Relaxed structures from a DFT study of a Si vacancy near the interface of Si4O5N2 on Si(001)

They can include metastable forms and reference structures, such as a clean host or a free molecule. Learned potentials proposed many of the starting structures, and made any amorphous part.

A periodic cell (H12N44O108Si307, charge +1, net moment 1 μB), relaxed in HSE06:
471
Lattice="11.5491 11.5491 0 -11.5491 11.5491 0 -0.5436 -0.5228 28.8671" pbc="T T T"
O -0.626 7.382 0.133
Si -1.888 15.093 0.098
O 0.43 11.628 0.25
O -0.654 18.835 0.15
O -11.166 11.346 0.343
O -8.253 11.322 0.336
O 3.307 11.396 0.334
Si -1.192 11.876 0.278
Si 10.29 11.388 0.521
O -1.592 13.483 0.546
Si 2.262 3.58 0.648
Si -2.248 3.872 0.568
O 5.15 6.045 0.618
Si -6.611 11.234 0.603
Si 4.945 11.262 0.624
O 5.136 17.572 0.629
Si -6.969 7.537 0.687
Si 4.571 7.552 0.679
Si 2.164 15.188 0.707
Si 5.139 14.837 0.836
Si -6.257 14.876 0.793
Si -2.055 7.637 0.972
Si 2.271 7.601 1.018
Si -2.089 18.862 1.009
Si 2.282 19.159 1.049
Si -9.705 11.362 1.138
Si 1.843 11.432 1.1
Si 9.562 13.35 1.828
O -5.982 8.079 1.864
O 5.544 8.086 1.869
Si -1.99 9.881 1.891
Si 1.83 5.536 2.032
Si -6.045 16.8 2.048
Si -2.077 16.759 2.034
Si -2.004 21.046 1.969
Si -6.073 13.026 2.102
Si 5.494 13.012 2.141
Si 5.475 16.78 2.06
Si 1.834 17.113 2.087
Si 1.847 1.851 2.225
Si -2.147 5.638 2.176
Si 1.796 9.475 2.326
Si -6.013 9.675 2.29
Si 5.53 9.681 2.292
Si 1.904 13.417 2.271
Si 1.817 20.99 2.403
Si 7.593 13.283 3.275
Si -4.05 17.091 3.325
Si -0.189 1.87 3.412
Si -4.127 5.624 3.4
Si -0.137 5.577 3.405
Si 7.62 9.645 3.388
Si -3.915 9.71 3.363
Si -0.158 17.086 3.385
Si 3.677 5.572 3.514
Si -0.231 9.502 3.454
Si -4.177 13.301 3.505
Si 3.682 17.131 3.548
Si -0.218 20.995 3.522
Si -7.85 13.295 3.629
Si -7.853 9.578 3.748
Si 3.662 9.592 3.713
Si 3.756 13.281 3.698
Si 0.211 13.376 3.827
Si 7.544 7.571 4.648
Si -4.036 7.641 4.678
Si 7.517 15.219 4.73
Si -0.173 3.722 4.848
Si -0.199 7.531 4.769
Si 7.592 11.482 4.814
Si 11.364 11.452 4.778
Si -4.086 15.261 4.808
Si -0.203 19.027 4.798
Si 3.7 7.536 4.855
Si -0.185 11.362 4.892
Si -4 11.453 4.894
Si -7.848 15.25 4.923
Si -0.179 15.334 4.944
Si 3.72 15.257 4.949
Si 3.713 19.084 4.896
Si 3.65 11.437 5.076
Si -7.898 11.464 5.052
Si -2.136 7.548 6.117
Si 5.664 7.546 6.139
Si -2.138 19.083 6.132
Si -2.126 3.711 6.163
Si 1.74 3.696 6.23
Si -5.887 7.579 6.184
Si 1.731 7.552 6.159
Si -9.88 11.444 6.244
Si 5.678 11.423 6.227
Si 9.483 11.451 6.191
Si 5.674 15.238 6.228
Si -2.159 15.258 6.218
Si 1.732 19.082 6.177
Si -5.92 11.417 6.278
Si -2.097 11.445 6.253
Si 1.713 11.432 6.327
Si 1.787 15.245 6.291
Si -5.937 15.259 6.268
Si -2.124 5.645 7.531
Si -2.105 9.466 7.532
Si 5.643 9.466 7.533
Si 9.45 9.484 7.503
Si 1.706 21.029 7.524
Si 1.721 1.79 7.605
Si -5.885 5.647 7.554
Si 1.738 5.646 7.564
Si 5.629 5.664 7.574
Si -5.941 9.473 7.588
Si 1.72 9.45 7.564
Si -5.926 13.33 7.613
Si -2.097 13.349 7.612
Si 5.636 13.321 7.591
Si 9.458 13.35 7.569
Si -2.133 17.2 7.563
Si 1.752 17.208 7.606
Si 1.728 13.341 7.653
Si -4.003 5.644 8.948
Si -0.194 5.644 8.919
Si 3.68 5.657 8.922
Si -7.916 9.492 8.881
Si -4.011 9.491 8.929
Si -0.189 9.485 8.918
Si 3.677 9.489 8.868
Si 7.549 9.493 8.907
Si -7.879 13.312 8.925
Si 3.699 13.31 8.934
Si 7.544 13.314 8.943
Si -0.195 17.195 8.941
Si 3.716 17.194 8.924
Si -0.189 21.043 8.898
Si -0.183 1.787 8.956
Si -4.022 13.316 8.967
Si -0.185 13.337 8.988
Si -4.025 17.197 8.959
Si -0.172 -0.154 10.308
Si -4.02 3.691 10.27
Si -0.171 3.706 10.287
Si 3.679 3.691 10.257
Si -7.892 7.602 10.268
Si -4.014 7.585 10.292
Si -0.172 7.588 10.281
Si 3.659 7.606 10.269
Si 7.534 7.595 10.288
Si -7.894 11.386 10.283
Si -4.023 11.393 10.334
Si -0.17 11.388 10.324
Si 3.673 11.379 10.281
Si 7.53 11.393 10.316
Si -4.03 15.247 10.283
Si 3.695 15.238 10.265
Si -0.171 15.26 10.308
Si -0.171 19.152 10.277
Si -2.106 3.652 11.61
Si 1.77 3.669 11.633
Si -2.083 7.613 11.634
Si -5.965 7.668 11.613
Si 5.586 7.67 11.614
Si -5.957 15.243 11.625
Si -2.112 15.205 11.62
Si 1.78 15.217 11.638
Si 5.609 15.242 11.627
Si -2.084 19.168 11.631
Si 1.746 7.569 11.662
Si -9.787 11.385 11.686
Si -5.988 11.393 11.663
Si -2.09 11.399 11.691
Si 1.774 11.38 11.685
Si 5.575 11.393 11.662
Si 9.46 11.4 11.679
Si 1.745 19.115 11.661
Si -2.062 5.618 12.838
Si -6.008 5.701 12.844
Si 5.538 5.701 12.842
Si -2.063 17.174 12.84
Si -2.101 1.769 13.049
Si 1.759 5.595 12.963
Si -5.986 13.316 13.012
Si 5.57 13.315 13.012
Si 1.759 17.144 12.965
Si 1.747 1.764 13.054
Si -9.746 9.47 13.081
Si -5.933 9.53 13.113
Si -2.098 9.499 13.08
Si 1.805 9.469 13.084
Si 5.619 9.531 13.114
Si 9.45 9.504 13.077
Si -2.102 13.32 13.055
Si 1.754 13.309 13.054
Si -4.029 5.78 14.031
Si -4.032 17.33 14.03
Si -0.21 5.445 14.246
Si -0.209 16.993 14.246
Si 3.699 5.678 14.303
Si 3.7 17.227 14.303
Si -0.181 1.716 14.434
Si -0.149 9.426 14.4
Si -4.068 13.281 14.374
Si -0.178 13.264 14.434
Si 7.486 13.28 14.375
Si -7.876 13.367 14.43
Si 3.679 13.367 14.431
Si -0.151 20.975 14.398
Si -7.836 9.463 14.525
Si 3.716 9.463 14.527
Si -3.993 9.63 14.513
Si 7.558 9.632 14.516
Si -4.219 3.867 15.275
Si -4.219 15.417 15.275
Si -0.121 7.367 15.527
Si -0.122 18.916 15.525
Si -4.016 7.547 15.577
Si 7.531 7.546 15.577
Si 3.61 3.814 15.738
Si 3.609 15.363 15.736
Si -0.266 3.62 15.827
Si -11.734 11.322 15.804
Si -0.184 11.32 15.804
Si -7.818 11.455 15.81
Si 3.734 11.456 15.812
Si -0.264 15.169 15.826
Si -7.807 7.472 15.866
Si 3.742 7.471 15.866
Si -3.931 11.542 16.05
Si 7.618 11.544 16.056
Si -2.485 3.864 16.742
Si -2.483 15.412 16.738
Si -2.063 7.083 16.767
Si -5.925 15.994 16.789
Si 5.622 15.996 16.785
Si -2.065 18.628 16.763
Si -5.761 6.797 16.938
Si 5.786 6.796 16.939
Si 1.694 6.877 16.92
Si 1.693 18.426 16.917
Si -9.803 11.74 17.017
Si 1.747 11.743 17.015
H -9.823 13.239 17.009
H 1.726 13.243 17.005
Si 1.702 4.372 17.055
Si 1.703 15.923 17.055
Si -5.975 11.513 17.305
Si 5.573 11.516 17.314
N -2.258 5.431 17.406
N -2.258 16.977 17.408
Si -1.873 11.514 17.469
Si 9.677 11.516 17.471
O -3.255 2.76 17.761
O -3.252 14.304 17.753
O 1.39 7.835 18.224
O -6.192 10.117 18.198
O 5.353 10.121 18.208
O 1.386 19.381 18.224
O -5.505 15.493 18.33
O 6.037 15.499 18.328
N -1.792 7.638 18.404
O -2.091 10.235 18.443
O 9.465 10.234 18.441
N -5.902 12.895 18.418
N 5.643 12.899 18.426
N -1.795 19.187 18.397
O -1.31 1.113 18.535
O 1.982 3.705 18.536
O -5.249 6.975 18.49
O 6.291 6.98 18.493
O -1.307 12.665 18.524
O 1.982 15.263 18.539
Si -4.646 14.14 18.593
Si 6.897 14.149 18.597
Si -1.851 6.013 18.941
Si -1.855 17.566 18.942
Si -2.169 8.943 19.412
Si -9.702 11.498 19.354
Si 1.845 11.502 19.352
Si -2.169 20.491 19.407
O -0.42 5.454 19.452
Si -7.123 9.944 19.542
O -0.426 17.009 19.459
O -8.131 8.67 19.554
O 3.415 8.674 19.568
Si 4.424 9.948 19.553
N -7.987 11.45 19.602
N 3.558 11.453 19.61
Si 1.809 8.374 19.682
Si 1.814 19.92 19.679
Si -7.006 12.872 19.784
Si 4.536 12.876 19.791
N 1.046 1.486 19.94
Si -4.407 7.062 19.875
N 1.046 13.042 19.936
Si -4.413 18.623 19.876
Si -0.678 1.312 20.036
Si 1.923 3.037 20.016
N -3.751 8.666 20.015
N 7.797 8.675 20.01
N -10.355 9.988 20.044
N 1.188 9.993 20.04
Si -0.678 12.874 20.025
Si 1.921 14.594 20.019
N -3.064 5.923 20.119
O -4.13 13.84 20.087
O 7.403 13.863 20.098
N -3.068 17.489 20.12
N -8.069 14.067 20.562
N 3.478 14.077 20.569
O 1.35 7.104 20.674
O -1.175 9.036 20.742
O 1.355 18.654 20.674
O -1.172 20.572 20.735
Si 0.442 5.701 20.807
O -6.142 9.709 20.801
O 5.409 9.712 20.81
O 7.551 11.248 20.817
Si 0.441 17.258 20.812
O -1.396 2.475 20.913
H -5.411 6.835 20.918
H 6.137 6.848 20.924
O -3.991 11.232 20.853
O -0.937 11.546 20.896
O 10.619 11.53 20.904
O -1.391 14.047 20.893
O 1.325 4.297 20.953
O 1.319 15.851 20.957
Si -4.544 9.73 21.079
Si 7.011 9.746 21.07
Si -0.099 10.198 21.166
Si -4.493 12.732 21.235
Si 7.043 12.737 21.229
Si -0.096 21.729 21.169
N -6.175 12.722 21.331
N 5.363 12.719 21.338
Si -2.539 5.629 21.723
Si -2.541 17.207 21.724
N -0.803 5.849 22.023
N -0.805 17.424 22.027
H -8.631 12.047 22.072
H 2.9 12.074 22.085
Si -7.67 13.152 22.059
Si 3.876 13.166 22.07
O -2.915 4.14 22.217
O -2.92 15.713 22.203
Si -2.296 2.656 22.272
Si -2.284 14.235 22.256
O -3.54 13.218 22.447
O 7.986 13.201 22.454
O -3.477 6.656 22.554
O -4.276 9.223 22.605
O 7.307 9.267 22.603
O -3.463 18.245 22.561
O -11.018 10.34 22.666
O 0.539 10.384 22.658
Si -4.36 7.767 23.307
Si 7.219 7.818 23.32
O -5.947 7.377 23.368
O 5.632 7.434 23.376
O -1.397 2.431 23.587
O -7.615 13.585 23.631
O 3.95 13.594 23.645
O -1.354 14.042 23.561
H 1.283 4.732 23.727
Si -0.592 6.136 23.711
Si -0.613 17.696 23.719
H 1.199 16.222 23.761
O -0.73 7.726 24.026
Si 1.002 10.899 24.149
O -0.762 19.279 24.073
Si -10.562 10.862 24.158
N 0.848 5.427 24.316
O 3.224 8.092 24.345
H -4.497 15.951 24.303
N 0.798 16.947 24.337
H -4.486 4.344 24.375
O -8.368 8.007 24.36
O -9.069 11.483 24.356
O 2.506 11.495 24.366
O -1.91 5.536 24.463
O -1.933 17.086 24.453
O 0.022 0.517 24.621
O 0.045 12.111 24.619
Si -6.873 7.463 24.692
Si 4.701 7.513 24.695
N -3.754 7.71 24.91
Si -7.988 12.577 24.891
Si 3.583 12.589 24.91
Si -1.089 13.212 24.918
N -3.73 19.3 24.929
Si -1.065 1.651 24.958
N 0.873 9.487 25.107
N -4.456 16.507 25.144
N 0.863 21.004 25.128
N -4.44 4.919 25.203
Si -3.176 6.069 25.324
Si -0.651 8.748 25.282
O -1.792 9.887 25.304
Si -3.189 17.637 25.31
Si -0.666 20.29 25.341
O 4.596 6.027 25.373
O 9.772 9.903 25.448
O -6.676 11.767 25.379
O 4.91 11.815 25.422
O -2.416 12.443 25.438
O 4.598 17.541 25.4
Si 2.184 8.498 25.541
O 9.21 12.464 25.639
Si 2.148 19.977 25.558
N -6.211 8.588 25.811
N 5.366 8.615 25.838
O -0.515 2.754 25.994
Si 1.348 5.535 25.965
Si -4.529 8.803 26.005
N -4.313 10.519 25.968
Si 1.257 17.025 25.997
Si 7.047 8.824 26.055
N 7.264 10.546 26.055
Si -2.681 10.993 26.099
O -8.5 13.498 26.119
O 3.039 13.494 26.138
O -0.631 14.237 26.078
Si -5.82 16.686 26.149
Si -5.813 5.131 26.2
O 1.796 7.069 26.204
O 1.714 18.562 26.229
Si 8.896 11.006 26.266
O 2.49 4.467 26.404
O 2.413 15.982 26.427
Si -5.664 11.413 26.607
O -0.685 7.918 26.662
O -8.634 9.284 26.681
O 2.94 9.36 26.669
Si 5.917 11.467 26.661
O -0.71 19.44 26.711
N -6.416 15.196 26.761
N 5.074 15.223 26.831
N -2.683 6.162 26.949
N -2.715 17.671 26.945
N -0.005 5.258 27.009
Si -8.115 14.829 26.996
Si 3.38 14.829 27.022
N -0.102 16.732 27.041
Si -7.125 9.054 27.172
Si 4.438 9.1 27.183
O -5.126 12.782 27.262
O 6.455 12.846 27.324
Si -0.386 3.612 27.351
O -5.244 6.018 27.448
Si -1.091 6.532 27.405
Si -0.614 15.112 27.449
O -5.271 17.543 27.426
Si -1.131 18.047 27.418
O -4.127 8.388 27.524
O 7.439 8.351 27.568
O -2.248 11.011 27.662
Si -3.921 6.82 27.943
N -6.486 10.503 27.855
N 5.081 10.54 27.885
O 9.224 10.987 27.858
Si -5.377 14.274 27.852
Si 6.05 14.295 27.956
Si -3.948 18.315 27.955
O 0.757 2.882 28.219
O -7.162 7.867 28.247
O -3.869 14.784 28.203
O -1.67 3.549 28.297
O 4.377 7.906 28.252
O 0.522 14.443 28.403
O -4.149 3.426 28.527
H 1.232 7.283 28.517
H 1.204 18.825 28.559
N -8.289 14.538 28.718
N 3.126 14.536 28.736

A periodic cell (H12N44O108Si307), relaxed in HSE06:
471
Lattice="11.5491 11.5491 0 -11.5491 11.5491 0 -0.5436 -0.5228 28.8671" pbc="T T T"
O -0.62 7.282 0.195
O 0.56 11.176 0.187
O -0.657 19.03 0.18
O 3.404 11.215 0.318
O -11.141 11.378 0.315
O -8.233 11.343 0.363
Si 10.321 11.481 0.499
Si -2.252 3.862 0.564
O 5.144 6.048 0.591
Si 5.03 11.233 0.649
Si -1.009 11.441 0.625
O 5.114 17.587 0.594
Si 2.259 3.562 0.666
Si -6.973 7.561 0.666
Si 4.576 7.558 0.681
Si -6.588 11.303 0.67
Si 2.11 15.131 0.691
Si 5.083 14.838 0.798
Si -6.259 14.857 0.817
Si -2.059 7.497 1.029
Si 2.283 7.59 1.055
Si 1.949 11.28 1.088
Si -9.691 11.377 1.144
Si 2.284 19.148 1.057
Si -2.087 19.152 1.086
O -1.009 12.701 1.697
O -5.959 8.093 1.817
O 5.592 8.073 1.846
Si 9.573 13.375 1.819
Si -2.156 17.036 1.923
Si 1.825 5.515 2.037
Si -1.961 9.635 1.992
Si 9.561 9.703 2.021
Si -6.07 16.8 2.031
Si 5.438 16.779 2.024
Si 5.494 13.026 2.115
Si 1.822 17.08 2.056
Si -2.164 5.542 2.222
Si -5.98 13.049 2.175
Si 1.906 13.318 2.191
Si -5.986 9.678 2.293
Si 5.578 9.653 2.321
Si -9.693 13.395 2.251
Si 1.846 9.413 2.428
Si 1.825 20.992 2.397
Si -0.215 13.127 3.138
Si -3.836 13.318 3.247
Si 7.587 13.281 3.252
Si -0.197 17.035 3.292
Si -4.097 17.084 3.309
Si -0.186 1.852 3.414
Si -0.137 5.528 3.423
Si -4.168 5.6 3.399
Si -3.917 9.703 3.415
Si 7.633 9.657 3.437
Si 3.666 5.548 3.519
Si -0.194 9.4 3.541
Si 3.658 17.111 3.53
Si -0.195 20.997 3.535
Si 3.724 13.247 3.625
Si -7.82 13.284 3.612
Si -7.839 9.566 3.741
Si 3.724 9.546 3.763
Si 7.543 7.551 4.647
Si -0.307 15.08 4.61
Si -4.052 7.621 4.685
Si -4.119 15.155 4.713
Si 7.481 15.201 4.728
Si -0.226 18.976 4.746
Si -0.186 7.448 4.82
Si -0.216 11.392 4.771
Si 11.367 11.443 4.794
Si 7.573 11.504 4.83
Si -4.017 11.566 4.811
Si -0.183 3.686 4.866
Si 3.715 7.492 4.885
Si -7.856 15.225 4.925
Si 3.675 15.21 4.901
Si 3.701 19.064 4.879
Si -7.893 11.457 5.043
Si 3.644 11.435 5.058
Si -2.149 7.514 6.126
Si -2.171 15.207 6.08
Si 1.635 15.161 6.089
Si -2.136 19.048 6.114
Si 1.707 19.044 6.138
Si -2.151 3.692 6.16
Si 1.738 3.672 6.235
Si 1.743 7.511 6.188
Si 5.675 7.52 6.157
Si -5.904 7.555 6.182
Si -9.871 11.428 6.243
Si -5.895 11.41 6.235
Si -2.115 11.426 6.167
Si 1.649 11.417 6.23
Si 5.653 11.425 6.232
Si 9.474 11.441 6.192
Si 5.622 15.21 6.207
Si -5.921 15.254 6.226
Si -2.141 5.619 7.537
Si -2.116 9.469 7.492
Si 1.703 9.461 7.52
Si 5.631 9.457 7.525
Si 9.442 9.458 7.485
Si -2.104 13.329 7.536
Si -2.124 17.128 7.49
Si 1.698 17.109 7.489
Si 5.636 17.166 7.537
Si 1.694 20.995 7.499
Si 1.723 1.769 7.611
Si 1.742 5.613 7.582
Si -5.947 9.471 7.559
Si -5.929 13.32 7.579
Si 1.694 13.323 7.565
Si 5.617 13.315 7.596
Si 9.448 13.336 7.571
Si -5.916 17.177 7.569
Si 3.652 9.48 8.844
Si -4.029 5.619 8.94
Si -0.203 5.625 8.92
Si 3.688 5.634 8.926
Si -7.923 9.469 8.854
Si -4.017 9.476 8.901
Si -0.202 9.475 8.886
Si 7.542 9.472 8.893
Si -7.869 13.298 8.914
Si -4.015 13.3 8.922
Si -0.201 13.319 8.931
Si 3.652 13.301 8.89
Si 7.53 13.301 8.941
Si 3.658 17.148 8.857
Si -4.004 17.156 8.922
Si -0.204 17.156 8.889
Si -0.196 21.022 8.88
Si -0.188 1.772 8.953
Si -7.918 7.563 10.22
Si 3.67 15.217 10.237
Si -0.178 19.116 10.241
Si -0.18 -0.175 10.297
Si -4.031 3.674 10.271
Si -0.177 3.689 10.289
Si -4.027 7.571 10.271
Si -0.182 7.583 10.262
Si 3.649 7.597 10.252
Si 7.537 7.561 10.258
Si -7.899 11.365 10.265
Si -4.027 11.382 10.304
Si -0.181 11.381 10.291
Si 3.652 11.374 10.254
Si 7.522 11.375 10.306
Si -7.868 15.219 10.258
Si -4.025 15.217 10.261
Si -0.178 15.232 10.273
Si -2.114 3.64 11.61
Si 1.768 3.655 11.631
Si -5.988 7.642 11.58
Si -2.095 7.601 11.619
Si 1.736 7.561 11.649
Si 5.584 7.65 11.589
Si -5.989 11.377 11.643
Si 5.558 11.382 11.641
Si -5.948 15.225 11.615
Si -2.111 15.185 11.602
Si 1.764 15.2 11.62
Si 5.586 15.225 11.609
Si -2.085 19.145 11.607
Si 1.734 19.093 11.635
Si -9.791 11.37 11.673
Si -2.097 11.388 11.668
Si 1.758 11.369 11.666
Si 9.453 11.384 11.671
Si -2.067 5.611 12.833
Si -6.019 5.685 12.827
Si 5.539 5.687 12.831
Si -2.066 17.157 12.826
Si -2.108 1.754 13.044
Si 1.755 5.588 12.954
Si -9.807 13.297 13.049
Si -5.987 13.298 13.002
Si -2.105 13.303 13.043
Si 1.747 13.296 13.044
Si 5.56 13.301 13.002
Si 1.75 17.128 12.951
Si -9.753 9.449 13.063
Si -5.943 9.509 13.09
Si -2.105 9.49 13.066
Si 1.794 9.461 13.074
Si 5.614 9.515 13.093
Si 9.448 9.482 13.061
Si -4.039 5.77 14.019
Si -4.033 17.319 14.023
Si -0.212 5.443 14.242
Si -0.216 16.987 14.24
Si 3.697 5.668 14.294
Si 3.692 17.213 14.293
Si -0.187 1.706 14.432
Si -0.159 9.421 14.397
Si -4.07 13.269 14.369
Si -0.183 13.255 14.427
Si 7.477 13.272 14.369
Si -7.877 13.357 14.423
Si 3.673 13.351 14.427
Si -0.155 20.961 14.389
Si -7.841 9.45 14.511
Si 3.712 9.451 14.513
Si -4.002 9.616 14.501
Si 7.554 9.615 14.5
Si -4.219 3.861 15.273
Si -4.22 15.408 15.272
Si -0.122 7.364 15.53
Si -0.125 18.907 15.528
Si -4.018 7.534 15.572
Si -4.016 19.084 15.576
Si 3.605 3.806 15.733
Si 3.609 15.351 15.734
Si -0.266 3.617 15.822
Si -11.738 11.308 15.799
Si -0.186 11.319 15.808
Si -7.819 11.444 15.803
Si 3.735 11.437 15.811
Si -0.268 15.162 15.82
Si -7.808 7.461 15.857
Si 3.744 7.463 15.859
Si -3.935 11.532 16.049
Si 7.616 11.528 16.045
Si -2.482 3.865 16.74
Si -2.486 15.406 16.741
Si -2.065 7.075 16.77
Si -5.93 15.991 16.781
Si 5.623 15.988 16.787
Si -2.066 18.619 16.774
Si -5.762 6.79 16.94
Si 5.789 6.792 16.945
Si 1.697 6.878 16.921
Si 1.695 18.418 16.916
Si -9.806 11.737 17.008
Si 1.75 11.732 17.02
H -9.826 13.237 17.002
H 1.736 13.232 17.017
Si 1.7 15.915 17.049
Si 1.7 4.373 17.055
Si -5.98 11.51 17.307
Si 5.577 11.498 17.314
N -2.26 5.426 17.424
N -2.261 16.968 17.424
Si -1.871 11.519 17.476
Si 9.673 11.503 17.468
O -3.25 2.75 17.752
O -3.258 14.299 17.76
O 1.412 7.835 18.235
O -6.202 10.119 18.21
O 5.372 10.116 18.237
O 1.395 19.366 18.233
O -5.515 15.496 18.327
O 6.043 15.488 18.331
N -1.795 7.64 18.406
N -5.909 12.895 18.424
N 5.646 12.891 18.417
N -1.803 19.177 18.416
O -1.312 1.103 18.531
O 1.971 3.721 18.547
O -5.253 6.98 18.496
O 6.298 6.972 18.505
O -2.074 10.239 18.453
O 9.454 10.228 18.45
O -1.313 12.669 18.547
O 1.968 15.263 18.543
Si -4.656 14.145 18.593
Si 6.905 14.136 18.587
Si -1.859 6.021 18.956
Si -1.861 17.555 18.956
Si -9.71 11.505 19.346
Si -2.164 8.946 19.416
Si 1.851 11.498 19.361
Si -2.169 20.488 19.421
O -0.433 5.468 19.488
O -0.437 16.999 19.489
O -8.135 8.674 19.58
O 3.432 8.673 19.597
Si 4.441 9.947 19.581
Si -7.128 9.95 19.556
N 3.566 11.449 19.623
N -7.997 11.454 19.612
Si 1.825 8.374 19.694
Si 1.809 19.92 19.685
Si -7.019 12.878 19.786
Si 4.545 12.875 19.782
N 1.04 1.495 19.939
Si -4.414 7.083 19.882
Si -4.412 18.615 19.89
Si -0.684 1.321 20.029
Si 1.912 3.051 20.026
N -3.75 8.684 20.016
N 7.802 8.664 20.041
N -10.364 9.992 20.037
Si -0.678 12.866 20.045
N 1.047 13.039 19.95
Si 1.922 14.591 20.02
N -3.068 5.954 20.141
N 1.199 9.991 20.059
O 7.422 13.834 20.082
O -4.149 13.871 20.098
N -3.07 17.474 20.146
N -8.077 14.079 20.57
N 3.484 14.077 20.559
O 1.363 7.112 20.689
O -1.168 9.03 20.749
O 1.343 18.657 20.689
Si 0.438 5.724 20.835
O -6.14 9.72 20.812
O 5.424 9.709 20.847
O -3.996 11.258 20.817
Si 0.442 17.253 20.83
O -1.172 20.582 20.75
O -1.401 2.493 20.898
H 6.148 6.839 20.949
H -5.416 6.864 20.93
O 7.569 11.235 20.882
O -0.931 11.535 20.912
O 10.615 11.544 20.908
O -1.393 14.025 20.94
O 1.311 4.308 20.973
O 1.327 15.849 20.969
Si 7.027 9.731 21.115
Si -4.538 9.756 21.073
Si -0.092 10.19 21.181
Si -4.511 12.744 21.227
Si 7.056 12.738 21.237
Si -0.094 21.745 21.168
N -6.189 12.721 21.332
N 5.375 12.725 21.328
Si -2.536 5.685 21.747
Si -2.53 17.178 21.739
N -0.802 5.93 22.054
H -8.655 12.076 22.086
H 2.913 12.076 22.084
Si -7.675 13.164 22.067
Si 3.887 13.169 22.059
N -0.803 17.405 22.059
O -2.9 4.183 22.215
Si -2.291 2.695 22.261
Si -2.297 14.201 22.296
O -2.901 15.696 22.261
O -3.574 13.209 22.459
O 7.99 13.242 22.455
O -3.471 6.714 22.581
O 7.351 9.234 22.645
O -4.241 9.287 22.608
O -3.42 18.204 22.622
O -10.999 10.372 22.661
O 0.536 10.379 22.681
Si -4.328 7.846 23.342
O 5.684 7.423 23.416
O -5.916 7.466 23.404
Si 7.272 7.787 23.366
O -1.376 2.478 23.566
O -7.582 13.582 23.642
O 3.969 13.603 23.629
O -1.42 13.979 23.628
H 1.214 4.78 23.747
Si -0.609 6.228 23.748
Si -0.602 17.742 23.737
H 1.286 16.363 23.755
O -0.775 19.34 24.008
O -0.789 7.803 24.143
Si -10.539 10.91 24.146
Si 1.007 10.902 24.169
N 0.841 5.519 24.328
O 3.255 8.125 24.347
N 0.841 17.054 24.342
H -4.48 4.426 24.373
O -8.326 8.108 24.382
O -9.032 11.489 24.367
O 2.507 11.516 24.358
H -4.45 15.918 24.41
O -1.92 5.578 24.467
O 0.055 0.575 24.593
O -1.862 17.133 24.603
Si 4.725 7.544 24.709
Si -6.833 7.562 24.732
O 0.047 12.107 24.652
Si -1.04 1.703 24.936
N -3.72 7.794 24.946
Si -7.948 12.583 24.913
Si 3.583 12.614 24.9
Si -1.055 13.222 25.004
N -3.677 19.276 24.998
N 0.895 9.5 25.142
N 0.857 21.056 25.125
N -4.443 5 25.202
N -4.438 16.514 25.225
Si -3.167 6.134 25.342
Si -0.682 20.352 25.272
O -6.941 6.086 25.429
O 4.603 6.065 25.392
Si -0.626 8.788 25.434
O 9.771 9.975 25.374
O -6.626 11.797 25.423
O 4.896 11.832 25.438
Si -3.169 17.618 25.41
Si -9.366 8.541 25.566
Si 2.214 8.515 25.554
O 9.23 12.521 25.612
O -1.719 9.949 25.674
O -2.3 12.5 25.738
N 5.408 8.634 25.851
N -6.163 8.684 25.852
O -0.485 2.791 25.979
Si 1.346 5.567 25.979
Si 7.08 8.876 26.043
N 7.284 10.594 26.018
O -0.513 14.364 26.02
Si 1.328 17.147 25.989
Si -4.476 8.875 26.08
N -4.231 10.592 26.143
O -8.492 13.505 26.123
O 3.026 13.555 26.091
Si -5.811 5.19 26.207
O 1.849 7.084 26.225
Si 8.913 11.066 26.236
Si -5.837 16.733 26.191
O 1.74 18.686 26.25
O 2.464 4.467 26.384
O 2.442 16.06 26.4
Si -2.613 11.074 26.451
O -0.851 19.481 26.628
O -8.603 9.419 26.668
O 2.986 9.396 26.654
Si -5.627 11.474 26.684
Si 5.932 11.498 26.658
O -0.593 7.904 26.776
N -6.471 15.259 26.764
N 5.075 15.268 26.811
N 0.011 5.258 27.03
N -2.663 6.2 26.961
Si -8.149 14.843 27.008
Si 3.38 14.876 26.995
N -0.017 16.876 27.047
Si -7.11 9.143 27.204
Si 4.468 9.126 27.196
N -2.706 17.523 27.171
O -5.105 12.873 27.288
O 6.463 12.887 27.298
Si -0.378 3.614 27.362
Si -0.563 15.258 27.368
O -5.255 17.647 27.433
O -5.233 6.051 27.465
Si -1.071 6.515 27.461
O 7.549 8.427 27.54
Si -1.061 18.151 27.482
O -4.092 8.4 27.587
O 9.254 11.023 27.823
Si -5.421 14.362 27.839
N 5.154 10.544 27.892
N -6.465 10.568 27.914
Si 6.032 14.327 27.948
O -3.956 15.062 27.913
Si -3.901 6.822 27.981
O -2.288 11.206 28.054
Si -3.998 18.448 28.067
O 0.746 2.866 28.234
O -7.211 7.905 28.218
O -1.692 3.548 28.268
O 4.394 7.925 28.255
Si -2.638 15.87 28.323
O -4.17 3.442 28.546
O 0.352 14.505 28.461
H 1.23 7.312 28.564
H 1.211 18.834 28.564
N -8.296 14.532 28.722
N 3.068 14.54 28.679
